Relaxed surfaces of Ta2S (Pbcm)

Miller indices refer to the conventional cell with roughly a = 7.4 Å, b = 5.6 Å, c = 15.2 Å. A slab's termination, or an adsorbate's site, needn't be the most stable one. Unless it was free, the lattice is the bulk crystal's, which may come from another functional.

A (001) slab (12 S and 24 Ta atoms), relaxed in r2SCAN:
36
Lattice="5.6165 0 0 0 7.3862 0 0 0 30.1519" pbc="T T F"
S 1.423 6.279 7.546
S 1.334 3.05 8.843
S 4.175 4.317 8.82
Ta 0.727 0.742 8.924
Ta 3.424 6.674 8.931
Ta 3.431 2.063 9.803
Ta 0.63 5.307 9.795
Ta 0.757 2.579 11.234
Ta 3.558 4.811 11.206
Ta 4.864 0.071 11.275
Ta 2.058 7.338 11.308
Ta 3.404 2.086 12.723
Ta 0.6 5.303 12.712
S 4.119 4.345 13.532
S 1.309 3.046 13.565
Ta 0.588 0.716 13.698
Ta 3.409 6.668 13.702
S 4.211 1.32 15.076
S 1.406 6.066 15.076
Ta 2.208 0.719 16.45
Ta 5.028 6.67 16.454
S 1.498 3.042 16.62
S 4.307 4.34 16.587
Ta 5.017 2.083 17.44
Ta 2.212 5.3 17.429
Ta 3.558 0.049 18.844
Ta 2.058 2.575 18.946
Ta 4.86 4.807 18.918
Ta 0.753 7.315 18.877
Ta 2.186 5.323 20.349
Ta 4.986 2.079 20.356
Ta 2.193 0.712 21.221
Ta 4.89 6.644 21.228
S 1.441 3.069 21.332
S 4.283 4.336 21.309
S 4.193 1.107 22.606

A (100) slab (24 S and 48 Ta atoms), relaxed in r2SCAN:
72
Lattice="5.6165 0 0 0 15.2519 0 0 0 28.3816" pbc="T T F"
S 4.307 1.627 7.338
S 4.307 5.999 7.338
S 4.117 9.253 7.338
S 4.117 13.625 7.338
Ta 4.927 3.813 8.059
Ta 3.498 11.439 8.059
Ta 2.283 2.388 8.54
Ta 2.283 5.238 8.54
Ta 0.525 10.014 8.54
Ta 0.525 12.864 8.54
S 1.404 0 9.057
S 1.404 7.626 9.057
Ta 5.035 1.361 9.779
Ta 5.035 6.265 9.779
Ta 3.39 8.987 9.779
Ta 3.39 13.891 9.779
Ta 0.786 3.813 10.467
Ta 2.022 11.439 10.467
Ta 3.608 3.813 10.608
Ta 4.817 11.439 10.608
Ta 2.243 1.359 11.182
Ta 2.243 6.267 11.182
Ta 0.565 8.985 11.182
Ta 0.565 13.893 11.182
S 4.212 0 11.815
S 4.212 7.626 11.815
Ta 5.074 2.329 12.57
Ta 5.074 5.297 12.57
Ta 3.351 9.955 12.57
Ta 3.351 12.923 12.57
Ta 2.123 3.813 13.087
Ta 0.686 11.439 13.087
S 1.543 1.501 13.544
S 1.543 6.125 13.544
S 1.265 9.127 13.544
S 1.265 13.751 13.544
S 4.351 1.501 14.838
S 4.351 6.125 14.838
S 4.074 9.127 14.838
S 4.074 13.751 14.838
Ta 4.931 3.813 15.294
Ta 3.494 11.439 15.294
Ta 2.266 2.329 15.811
Ta 2.266 5.297 15.811
Ta 0.542 9.955 15.811
Ta 0.542 12.923 15.811
S 1.404 0 16.566
S 1.404 7.626 16.566
Ta 5.051 1.359 17.199
Ta 5.051 6.267 17.199
Ta 3.374 8.985 17.199
Ta 3.374 13.893 17.199
Ta 0.8 3.813 17.774
Ta 2.008 11.439 17.774
Ta 3.595 3.813 17.915
Ta 4.83 11.439 17.915
Ta 2.227 1.361 18.603
Ta 2.227 6.265 18.603
Ta 0.581 8.987 18.603
Ta 0.581 13.891 18.603
S 4.212 0 19.325
S 4.212 7.626 19.325
Ta 5.092 2.388 19.841
Ta 5.092 5.238 19.841
Ta 3.333 10.014 19.841
Ta 3.333 12.864 19.841
Ta 2.119 3.813 20.323
Ta 0.69 11.439 20.323
S 1.499 1.627 21.043
S 1.499 5.999 21.043
S 1.309 9.253 21.043
S 1.309 13.625 21.043

A (011) slab (24 S and 48 Ta atoms), relaxed in r2SCAN:
72
Lattice="7.3862 0 0 0 16.2531 0 0 0 26.8657" pbc="T T F"
S 4.349 11.461 7.329
Ta 6.484 10.818 8.43
Ta 2.155 11.642 8.63
S 4.492 15.158 8.632
Ta 0.403 4.76 8.983
S 1.209 0.455 9.18
S 4.421 2.054 9.301
S 6.409 8.609 9.285
Ta 4.656 12.891 9.275
Ta 6.807 2.127 9.393
Ta 2.164 14.357 9.57
Ta 2.173 2.846 9.883
Ta 6.68 15.187 9.888
S 3.096 9.878 10.003
Ta 0.037 12.547 10.204
Ta 4.854 4.227 10.341
Ta 0.785 9.663 10.735
Ta 6.801 6.727 10.828
Ta 2.169 5.539 10.885
S 4.41 6.485 11.037
Ta 5.366 10.516 11.086
Ta 7.372 3.868 11.484
Ta 2.667 11.863 11.502
S 3.149 14.249 11.723
Ta 0.645 1.026 11.753
S 1.402 7.644 12.026
Ta 5.207 1.99 12.083
S 6.016 15.776 12.103
Ta 5.409 13.262 12.215
S 2.992 0.935 12.404
Ta 0.779 14.2 12.446
Ta 2.585 3.34 12.769
S 4.381 8.963 12.761
Ta 0.169 11.437 12.86
Ta 5.234 4.87 13.094
Ta 6.734 8.578 13.305
Ta 0.653 5.735 13.561
Ta 2.152 9.443 13.772
Ta 7.217 2.875 14.005
S 3.005 5.349 14.105
Ta 4.801 10.972 14.096
Ta 6.607 0.112 14.419
S 4.394 13.377 14.461
Ta 1.978 1.05 14.651
S 5.984 6.668 14.84
Ta 2.18 12.322 14.782
S 1.37 14.79 14.763
S 4.237 0.063 15.142
Ta 6.741 13.287 15.113
Ta 4.72 2.449 15.363
Ta 0.014 10.445 15.381
Ta 2.021 3.797 15.78
S 2.976 7.827 15.829
Ta 0.585 7.585 16.038
Ta 5.217 8.773 15.98
Ta 6.601 4.649 16.131
Ta 2.532 10.085 16.525
Ta 7.35 1.765 16.662
S 4.29 4.434 16.863
Ta 5.213 11.466 16.982
Ta 0.706 15.379 16.977
Ta 5.223 16.209 17.296
Ta 0.58 12.186 17.473
Ta 2.731 1.421 17.59
S 0.977 5.704 17.581
S 2.965 12.258 17.565
S 6.177 13.857 17.686
Ta 6.983 9.552 17.883
Ta 5.231 2.67 18.236
S 2.894 15.408 18.234
Ta 0.903 3.494 18.436
S 3.037 2.851 19.537

A (001) slab (12 S and 24 Ta atoms), relaxed in r2SCAN with the first 12 atoms held:
36
Lattice="5.6165 0 0 0 7.3862 0 0 0 28.7669" pbc="T T F"
Ta 3.394 2.085 12.72
Ta 0.586 5.302 12.72
S 1.311 3.048 13.577
S 4.119 4.339 13.577
Ta 0.587 0.706 13.691
Ta 3.395 6.68 13.691
S 4.212 1.313 15.076
S 1.404 6.073 15.076
Ta 2.221 0.706 16.461
Ta 5.03 6.68 16.461
S 1.497 3.048 16.575
S 4.306 4.339 16.575
S 4.22 1.151 7.551
S 1.412 6.235 7.551
Ta 0.637 0.735 8.871
S 1.342 3.049 8.874
S 4.151 4.337 8.874
Ta 3.445 6.651 8.871
Ta 3.428 2.069 9.799
Ta 0.62 5.317 9.799
Ta 0.732 2.575 11.241
Ta 3.54 4.811 11.241
Ta 4.855 0.052 11.285
Ta 2.046 7.335 11.285
Ta 5.026 2.091 17.437
Ta 2.218 5.295 17.437
Ta 3.558 0.07 18.857
Ta 2.041 2.567 18.923
Ta 4.849 4.819 18.923
Ta 0.75 7.316 18.857
Ta 5.013 2.048 20.364
Ta 2.205 5.338 20.364
Ta 2.128 0.685 21.203
Ta 4.937 6.701 21.203
S 1.505 3.049 21.327
S 4.313 4.337 21.327

A (010) slab (24 S and 48 Ta atoms), relaxed in r2SCAN:
72
Lattice="7.3862 0 0 0 15.2519 0 0 0 27.6265" pbc="T T F"
Ta 7.362 3.813 7.72
S 4.106 1.753 7.969
S 4.106 5.873 7.969
Ta 1.891 2.36 8.988
Ta 1.891 5.266 8.988
Ta 6.286 1.505 9.074
Ta 6.286 6.121 9.074
Ta 4.563 3.813 9.294
S 0.918 7.656 9.354
S 4.306 9.404 9.406
S 4.306 13.474 9.406
S 0.918 15.222 9.354
Ta 7.308 3.813 10.418
Ta 1.988 9.944 10.501
Ta 1.988 12.934 10.501
Ta 6.488 8.955 10.568
Ta 4.53 11.439 10.645
Ta 6.488 13.923 10.568
Ta 2.631 3.813 11.541
Ta 0.626 1.319 11.601
Ta 0.626 6.307 11.601
Ta 7.228 11.439 11.629
Ta 5.237 2.312 11.72
Ta 5.237 5.314 11.72
S 2.991 1.429 12.139
S 2.991 6.197 12.139
S 5.976 7.653 12.516
S 2.994 9.127 12.512
S 2.994 13.751 12.512
S 5.976 15.225 12.516
Ta 7.366 3.813 13.12
Ta 2.503 11.439 13.105
Ta 0.641 8.994 13.191
Ta 0.641 13.884 13.191
Ta 5.227 9.992 13.333
Ta 5.227 12.885 13.333
Ta 2.159 2.367 14.294
Ta 2.159 5.259 14.294
Ta 6.746 1.368 14.435
Ta 6.746 6.258 14.435
Ta 4.883 3.813 14.521
Ta 0.02 11.439 14.507
S 1.411 0.027 15.11
S 4.392 1.501 15.115
S 4.392 6.125 15.115
S 1.411 7.599 15.11
S 4.395 9.054 15.488
S 4.395 13.823 15.488
Ta 2.15 9.938 15.907
Ta 2.15 12.94 15.907
Ta 0.159 3.813 15.997
Ta 6.76 8.945 16.025
Ta 6.76 13.933 16.025
Ta 4.755 11.439 16.085
Ta 2.856 3.813 16.982
Ta 0.898 1.329 17.059
Ta 5.399 2.318 17.125
Ta 5.399 5.308 17.125
Ta 0.898 6.297 17.059
Ta 0.078 11.439 17.208
S 3.08 1.778 18.221
S 3.08 5.848 18.221
S 6.468 0.03 18.272
S 6.468 7.596 18.272
Ta 2.824 11.439 18.332
Ta 1.1 9.131 18.552
Ta 5.495 9.986 18.639
Ta 5.495 12.892 18.639
Ta 1.1 13.747 18.552
S 3.281 9.379 19.657
S 3.281 13.499 19.657
Ta 0.024 11.439 19.906

A (112) slab (36 S and 72 Ta atoms), relaxed in r2SCAN:
108
Lattice="9.2791 0 0 -2.4799 17.6797 0 0 0 27.0694" pbc="T T F"
S 2.134 5.166 7.512
Ta -2.004 15.167 7.716
S 5.182 13.932 7.756
Ta 2.955 15.077 8.182
Ta 0.5 16.442 8.3
Ta 3.223 1.488 8.544
Ta 4.172 4.549 8.642
Ta 0.07 13.574 8.628
S 8.483 4.41 8.78
Ta 2.852 7.021 8.884
S 5.451 2.44 8.987
S 2.376 12.946 9.128
Ta -1.929 17.553 9.102
Ta 5.678 6.974 9.163
S -0.799 11.327 9.255
Ta 2.864 17.557 9.436
Ta 6.546 12.829 9.549
S 1.337 2.19 9.836
S 2.068 9.072 9.77
Ta 5.103 15.453 9.843
Ta 1.46 4.706 10.035
Ta 8.307 6.437 9.974
Ta 6.864 9.493 10.019
S 4.902 11.017 9.96
S 7.692 0.186 10.204
Ta 6.437 4.473 10.401
Ta -1.202 15.206 10.368
Ta 1.696 14.927 10.645
Ta 4.222 8.793 10.927
Ta 3.643 2.957 11.023
Ta 0.143 17.65 10.99
Ta 3.982 5.85 11.131
S -0.735 8.448 11.304
Ta 3.757 12.853 11.299
Ta 1.495 7.296 11.545
S 7.851 2.827 11.59
Ta -0.571 12.695 11.599
S 2.394 17.035 11.69
S 1.696 11.578 11.817
Ta 6.401 7.14 11.955
Ta 6.588 16.959 12.104
Ta 6.223 14.118 12.16
Ta 0.838 2.276 12.26
Ta 5.969 11.196 12.299
Ta 8.519 4.98 12.521
S 5.092 2.162 12.819
Ta 2.121 4.763 12.895
Ta 3.763 15.355 12.9
S -1.045 10.849 13.12
Ta -0.523 15.225 13.126
S 1.903 0.146 13.31
S 5.283 9.035 13.312
Ta 5.06 4.513 13.407
Ta 3.166 10.465 13.442
Ta 3.634 7.214 13.628
Ta 1.739 13.167 13.663
S 1.516 8.645 13.757
S 4.897 17.533 13.759
Ta 7.322 2.455 13.943
S 7.844 6.831 13.95
Ta 3.036 2.325 14.169
Ta 4.678 12.917 14.174
S 1.707 15.518 14.25
Ta -1.719 12.7 14.548
Ta 0.83 6.484 14.771
Ta 5.961 15.404 14.809
Ta 0.576 3.562 14.909
Ta 0.211 0.721 14.966
Ta 0.398 10.539 15.114
S 5.103 6.102 15.252
S 4.405 0.645 15.38
Ta 7.37 4.984 15.47
Ta 5.304 10.383 15.524
S -1.052 14.852 15.479
Ta 3.042 4.826 15.771
S 7.534 9.232 15.765
Ta 2.817 11.83 15.938
Ta 3.156 14.722 16.047
Ta 6.657 0.03 16.079
Ta 2.577 8.887 16.143
Ta 5.103 2.752 16.424
Ta 8.002 2.474 16.702
Ta 0.362 13.206 16.669
S -0.893 17.494 16.865
Ta 5.339 12.974 17.035
S 1.897 6.662 17.11
Ta -0.065 8.187 17.05
Ta -1.507 11.243 17.096
Ta 1.697 2.227 17.226
S 5.462 15.49 17.234
S 4.731 8.608 17.299
Ta 0.253 4.851 17.521
Ta 3.935 0.122 17.634
S 7.599 6.353 17.814
S 4.424 4.734 17.941
Ta 1.121 10.706 17.907
Ta 8.728 0.127 17.968
S 1.349 15.24 18.082
Ta 3.947 10.659 18.186
S -1.683 13.27 18.289
Ta 6.73 4.106 18.442
Ta 2.627 13.131 18.427
Ta 3.576 16.191 18.525
Ta 6.299 1.238 18.769
Ta 3.844 2.603 18.888
S 1.617 3.748 19.314
Ta 8.804 2.513 19.353
S 4.665 12.514 19.557

A (121) slab (60 S and 120 Ta atoms), relaxed in r2SCAN:
180
Lattice="15.8041 0 0 -6.9041 15.4761 0 0 0 29.3153" pbc="T T F"
S 1.885 8.111 7.28
S 6.077 6.173 7.7
S 2.463 12.588 7.716
Ta 4.151 7.69 8.007
Ta 2.698 10.239 8.202
Ta 5.49 10.249 8.232
Ta -2.024 10.38 8.312
S 9.037 12.703 8.263
Ta 8.304 10.431 8.684
Ta 0.339 11.905 8.781
Ta 7.264 4.342 8.919
S 9.049 8.21 8.922
Ta 6.71 12.776 8.916
S -0.545 14.484 8.872
Ta 0.367 9.042 9.141
S 2.427 4.783 9.261
Ta 7.285 1.346 9.365
Ta -2.303 12.891 9.437
Ta 6.695 7.942 9.533
S 5.082 14.542 9.577
Ta 4.761 5.476 9.743
S 2.532 0.95 9.884
S 9.278 5.189 9.883
Ta 4.086 12.088 9.851
Ta 14.117 0.218 10.082
S -0.356 6.779 10.136
Ta -2.263 8.303 10.175
Ta 4.913 0.489 10.443
Ta 11.523 4.126 10.396
Ta 4.126 9.021 10.459
Ta -4.027 10.711 10.51
S -4.429 13.108 10.509
S 9.183 0.71 10.668
Ta 11.611 1.376 10.766
Ta 14.053 2.894 10.762
Ta 3.121 3.063 10.774
Ta 6.498 10.673 10.767
Ta 5.952 3.077 10.875
Ta -1.161 10.757 10.862
Ta 9.037 12.242 10.873
Ta 9.055 3.085 11.193
Ta 0.706 4.589 11.166
S 11.39 8.437 11.227
Ta 1.749 10.748 11.162
S 2.261 13.18 11.154
Ta 9.04 9.33 11.345
Ta -0.14 13.372 11.348
Ta 7.35 5.636 11.531
S 5.16 6.925 11.543
Ta 0.686 1.682 11.62
S 8.75 14.701 11.629
Ta 6.42 13.42 11.715
Ta -1.819 5.624 11.905
S 2.279 8.491 11.997
S 11.536 5.578 12.247
Ta -0.131 8.454 12.156
Ta 7.315 0.817 12.344
Ta -2.756 12.544 12.45
S 2.389 5.57 12.619
S -1.768 14.924 12.604
Ta 6.496 8.591 12.68
Ta 4.753 4.804 12.819
Ta 13.932 0.806 12.891
S 8.666 7.241 12.869
Ta -2.761 9.605 12.95
Ta 4.725 11.106 12.964
S 11.479 0.971 13.086
Ta 12.122 3.329 13.058
Ta 4.748 1.942 13.246
Ta 7.715 11.166 13.236
S 4.509 13.497 13.242
S 2.373 1.069 13.324
Ta -0.81 3.415 13.392
Ta 7.248 3.446 13.413
Ta -0.323 11.183 13.402
Ta 2.148 12.682 13.565
Ta 10.584 11.207 13.653
S -4.613 13.582 13.69
Ta 2.145 3.458 13.771
Ta 9.652 4.975 13.784
S -1.729 7.379 13.818
Ta 8.758 13.708 13.869
Ta 0.437 5.995 14.059
S 4.523 8.97 14.086
Ta 2.147 9.791 14.082
S 1.701 15.181 14.14
Ta 9.628 2.085 14.352
S 11.177 8.946 14.425
Ta -0.46 13.842 14.428
Ta 7.057 6.102 14.622
Ta 8.747 8.929 14.693
Ta 0.46 1.188 14.888
S 4.627 6.085 14.891
Ta 6.176 12.946 14.963
Ta -2.147 5.24 15.234
S 11.281 6.061 15.23
S 7.199 15.326 15.175
Ta -0.437 9.036 15.256
Ta 7.046 1.322 15.446
S 1.729 7.652 15.497
Ta 6.152 10.056 15.531
Ta -2.145 11.573 15.545
S 4.613 1.449 15.625
Ta 13.657 2.348 15.75
Ta 5.22 3.824 15.662
Ta 0.323 3.847 15.914
Ta 0.81 11.616 15.923
Ta 8.556 11.584 15.902
S -2.373 13.962 15.991
S 11.296 1.534 16.073
Ta 8.089 3.865 16.079
Ta -4.748 13.089 16.069
S 4.326 14.06 16.229
Ta 3.682 11.702 16.258
Ta 11.079 3.925 16.351
Ta 2.761 5.426 16.365
S 7.138 7.79 16.447
Ta 1.872 14.225 16.424
Ta 11.051 10.227 16.496
Ta 9.308 6.44 16.635
S 1.768 0.107 16.711
S -2.389 9.461 16.696
Ta 2.756 2.487 16.865
Ta 8.489 14.214 16.971
S 4.269 9.453 17.068
Ta 0.131 6.577 17.159
S -2.279 6.54 17.319
Ta 1.819 9.407 17.41
Ta 9.384 1.611 17.601
S 7.054 0.33 17.687
Ta -0.686 13.349 17.695
S 10.644 8.106 17.773
Ta 8.454 9.395 17.785
Ta 0.14 1.659 17.967
Ta 6.764 5.701 17.971
S 4.414 6.594 18.088
Ta -0.706 10.442 18.149
Ta 6.749 11.946 18.122
S 13.543 1.851 18.161
Ta -1.749 4.283 18.153
Ta 6.767 2.789 18.442
Ta 9.852 11.954 18.44
Ta 1.161 4.274 18.453
Ta 9.306 4.358 18.548
Ta -3.121 11.968 18.541
Ta 4.193 13.655 18.55
Ta 1.751 12.137 18.553
S 6.622 14.321 18.647
S 4.429 1.923 18.806
Ta 4.027 4.32 18.806
Ta 11.678 6.01 18.856
Ta 4.281 10.904 18.919
Ta -4.913 14.542 18.872
Ta 2.263 6.728 19.14
S 0.356 8.252 19.179
Ta 1.688 14.813 19.233
S 6.526 9.842 19.432
S -2.532 14.08 19.431
Ta 11.718 2.943 19.464
Ta 11.043 9.555 19.573
S 10.722 0.489 19.738
Ta 9.109 7.089 19.782
Ta 2.303 2.14 19.878
Ta 8.519 13.685 19.95
S -2.427 10.248 20.054
Ta -0.367 5.989 20.174
S 0.545 0.546 20.444
Ta 9.094 2.255 20.4
S 6.755 6.821 20.394
Ta 8.54 10.689 20.396
Ta -0.339 3.126 20.534
Ta 7.501 4.599 20.631
Ta 2.024 4.651 21.004
S 6.768 2.328 21.052
Ta 10.314 4.782 21.084
Ta 13.106 4.792 21.113
Ta 11.654 7.341 21.308
S 13.341 2.443 21.599
S 9.727 8.857 21.615
S -1.885 6.919 22.036

A (123) slab (60 S and 120 Ta atoms), relaxed in r2SCAN:
180
Lattice="15.8041 0 0 -4.9081 17.1648 0 0 0 29.0227" pbc="T T F"
Ta 0.403 2.828 7.828
S 11.387 3.566 8.038
Ta 13.726 4.154 8.344
S 2.3 4.256 8.255
S -2.572 13.2 8.573
S -1.491 6.382 8.961
Ta 0.446 0.317 9.138
Ta 4.568 3.392 9.162
S 4.058 13.498 9.166
S 10.302 15.227 9.221
S 11.407 0.117 9.677
Ta -2.161 11.156 9.73
Ta 7.152 2.395 9.843
Ta 0.484 5.112 9.755
Ta 0.593 11.024 9.8
Ta 1.714 13.655 9.751
Ta 9.655 4.042 9.861
S 0.117 15.547 9.854
Ta 2.251 16.813 9.912
Ta 8.815 11.115 9.965
Ta 11.236 12.791 9.966
Ta 12.034 2.364 10.089
Ta 14.893 2.445 10.065
Ta -0.392 8.313 10.167
Ta 3.362 11.411 10.205
Ta 2.165 2.7 10.285
Ta 7.043 5.232 10.34
S 4.603 5.508 10.303
Ta 8.572 13.879 10.266
Ta 4.71 0.925 10.357
Ta 8.892 17.03 10.381
S 2.313 0.291 10.596
S 1.728 7.092 10.573
S 11.296 5.68 10.681
S -2.541 9.019 10.846
Ta -0.935 13.271 10.867
Ta 9.516 1.392 11.064
Ta 13.682 4.833 11.179
S 7.323 7.527 11.223
S 4.205 9.42 11.173
Ta 11.165 10.197 11.177
S 6.438 14.383 11.222
S 3.734 16.206 11.7
Ta 1.829 9.303 11.777
Ta 4.085 13.696 11.795
S -2.716 14.742 11.779
Ta 5.22 3.578 11.878
Ta 6.852 12.115 11.923
Ta 10.686 14.963 11.939
Ta 9.369 6.359 11.999
Ta 0.427 0.868 12.104
Ta 2.764 5.326 12.092
Ta 8.133 3.671 12.246
Ta 8.483 9.525 12.233
Ta -0.834 10.51 12.244
Ta 1.514 12.203 12.162
Ta 1.459 15.096 12.216
Ta 0.366 3.722 12.289
Ta 9.666 12.255 12.277
Ta 7 1.066 12.482
Ta 11.081 3.964 12.509
Ta 13.718 2.225 12.631
Ta 0.165 6.646 12.584
Ta -3.234 12.459 12.566
S 4.584 1.33 12.684
S 11.351 1.558 12.709
S 13.546 6.652 12.828
S 10.625 8.347 12.793
S 9.092 16.82 12.758
S 4.425 6.829 13.122
Ta 4.082 11.114 13.123
Ta 8.113 14.463 13.252
Ta 6.796 6.018 13.399
S 6.445 10.264 13.367
Ta 2.741 2.751 13.579
S -0.441 15.605 13.663
S 0.262 8.764 13.844
S -2.633 10.547 13.962
S 6.244 15.885 13.994
S 1.711 0.381 14.117
Ta 3.808 16.047 14.137
Ta 9.381 2.059 14.239
Ta 14.147 4.747 14.244
Ta 10.745 10.478 14.231
Ta -0.231 13.238 14.161
Ta -2.804 14.966 14.234
Ta 11.672 6.628 14.43
Ta 2.499 7.633 14.417
Ta 2.755 13.392 14.37
Ta 9.278 4.907 14.48
Ta 10.518 13.462 14.543
Ta 1.493 10.736 14.606
Ta 8.124 11.741 14.593
Ta 1.237 4.977 14.653
Ta 6.796 3.403 14.789
Ta 9.051 7.891 14.792
Ta 5.649 13.622 14.778
Ta 10.415 16.31 14.784
S 7.189 0.823 14.906
Ta 0.184 2.322 14.886
Ta 4.223 5.131 14.862
S 13.552 2.484 15.029
S 6.625 7.822 15.061
S 3.73 9.605 15.179
S 4.433 2.764 15.36
Ta 1.252 15.618 15.444
Ta -2.804 12.351 15.624
S 13.351 8.105 15.656
Ta 11.683 3.907 15.771
Ta -0.09 7.255 15.9
S -0.433 11.54 15.9
S 9.171 10.022 16.229
S 6.25 11.717 16.195
S 10.704 1.549 16.265
S 8.446 16.811 16.313
S -0.592 17.039 16.339
Ta 3.827 11.723 16.438
Ta 6.078 16.144 16.392
Ta 1.9 0.139 16.541
Ta 7.226 5.911 16.457
Ta 8.716 14.405 16.514
Ta 10.131 6.115 16.746
Ta 3.626 14.647 16.733
Ta 2.533 3.273 16.807
Ta 4.826 7.859 16.779
Ta 11.313 8.844 16.79
Ta -4.141 14.698 16.777
Ta 8.473 0.336 16.918
Ta 2.478 6.166 16.861
Ta 1.228 13.043 16.931
Ta 10.427 12.01 17.023
Ta 9.11 3.406 17.083
Ta 12.944 6.254 17.1
Ta -1.228 14.791 17.144
S 6.708 3.627 17.244
Ta -0.093 4.673 17.228
Ta 2.163 9.066 17.246
S 0.258 2.163 17.323
S 13.358 3.986 17.8
Ta 8.632 8.172 17.846
S 12.473 10.842 17.8
Ta 6.114 13.536 17.844
S -0.213 8.949 17.85
Ta 10.281 16.977 17.959
Ta 4.927 5.098 18.156
S 6.533 9.35 18.177
S 8.501 12.689 18.342
S 6.587 0.914 18.427
S 2.264 11.277 18.45
Ta 10.904 1.339 18.642
Ta 4.19 0.279 18.665
S -0.611 12.861 18.72
Ta -3.051 13.138 18.683
Ta 1.827 15.669 18.738
Ta 11.224 4.49 18.756
Ta 0.63 6.959 18.818
Ta 4.384 10.056 18.856
Ta 7.762 16.006 18.934
Ta 4.903 15.924 18.958
Ta 1.741 1.556 19.111
Ta 8.56 5.578 19.057
Ta 10.981 7.255 19.057
S 3.875 2.823 19.169
Ta 3.399 7.345 19.223
Ta 10.141 14.327 19.162
Ta -3.159 15.974 19.179
S 13.297 1.087 19.345
Ta 2.278 4.714 19.271
Ta 6.153 7.213 19.292
Ta 3.508 13.257 19.268
S 9.494 3.142 19.802
Ta 8.454 0.887 19.885
S -0.066 4.872 19.857
Ta -0.576 14.978 19.861
S 5.483 11.987 20.062
S 6.564 5.169 20.449
Ta 6.07 14.215 20.679
S 1.692 14.113 20.768
S 8.409 14.803 20.984
Ta 3.589 15.541 21.195

A (101) slab (24 S and 48 Ta atoms), relaxed in r2SCAN:
72
Lattice="5.6165 0 0 0 16.9463 0 0 0 32.3749" pbc="T T F"
S 4.28 3.975 7.384
Ta 2.232 3.712 8.846
Ta 4.938 2.265 9.013
S 4.307 16.939 9.336
Ta 4.93 5.069 9.489
Ta 2.268 1.186 10.069
S 4.248 7.149 10.486
Ta 2.238 5.743 10.78
S 4.137 14.053 10.756
Ta 0.805 3.309 11.211
Ta 3.622 3.342 11.316
Ta 5.039 0.813 11.642
S 1.41 16.237 11.585
Ta 0.539 13.898 12.183
Ta 5.048 5.599 12.395
Ta 3.489 12.438 12.371
S 4.109 10.171 12.675
S 1.513 6.881 12.819
Ta 3.397 15.369 12.84
Ta 2.24 1.456 12.928
Ta 0.527 11.369 13.43
Ta 2.111 4.553 13.505
Ta 5.067 2.959 13.731
S 4.343 7.394 14.027
S 4.228 0.544 14.072
Ta 0.574 15.995 14.093
Ta 2.027 13.488 14.558
Ta 4.824 13.553 14.676
S 1.551 2.677 14.945
S 1.417 9.51 14.937
Ta 3.405 11.013 14.997
Ta 2.253 7.071 15.262
Ta 4.922 5.521 15.473
Ta 3.353 15.746 15.765
S 4.351 3.248 16.11
Ta 5.05 8.558 16.092
Ta 0.567 11.608 16.283
S 1.266 16.918 16.265
Ta 2.263 4.42 16.61
Ta 0.694 14.645 16.902
Ta 3.364 13.094 17.113
S 4.066 0.542 17.43
Ta 2.212 9.153 17.378
S 4.2 10.655 17.438
Ta 0.792 6.613 17.699
Ta 3.589 6.678 17.817
S 1.389 2.675 18.303
Ta 5.042 4.171 18.282
S 1.273 12.772 18.348
Ta 0.55 0.26 18.644
Ta 5.09 8.796 18.944
Ta 3.505 15.613 18.869
Ta 3.377 1.763 19.447
Ta 2.219 4.796 19.535
S 4.104 13.285 19.556
S 1.508 9.994 19.7
Ta 2.127 7.727 20.003
Ta 0.568 14.566 19.98
Ta 5.077 6.267 20.192
Ta 0.578 2.406 20.733
S 4.207 3.928 20.79
Ta 1.995 16.824 21.059
Ta 4.812 16.857 21.164
S 1.479 6.112 21.619
Ta 3.378 14.423 21.595
S 1.369 13.016 21.889
Ta 3.348 2.033 22.306
Ta 0.687 15.096 22.886
S 1.309 3.227 23.039
Ta 0.678 0.954 23.362
Ta 3.384 16.454 23.529
S 1.337 16.191 24.991
